Relaxed structures from a DFT study of the gas-phase protolysis SiCl(CH3)3 + N2H4 → SiCl(CH3)2(NHNH2) + CH4

They can include metastable forms and fragments. Learned potentials proposed many of the starting structures.

A free molecule (2 C, 1 Cl, 9 H, 2 N and 1 Si atoms, singlet), relaxed in ωB97X-D3(BJ):
15
pbc="F F F"
C 0.279 0.982 -1.408
H 1.329 1.288 -1.282
H -0.36 1.87 -1.284
H 0.139 0.611 -2.435
Si -0.167 -0.331 -0.175
C 0.872 -1.864 -0.282
H 0.79 -2.311 -1.284
H 0.539 -2.616 0.45
H 1.931 -1.632 -0.09
Cl -2.141 -0.85 -0.62
N -0.087 0.285 1.422
H 0.103 -0.329 2.2
N -0.896 1.377 1.839
H -1.836 1.282 1.462
H -0.495 2.239 1.488
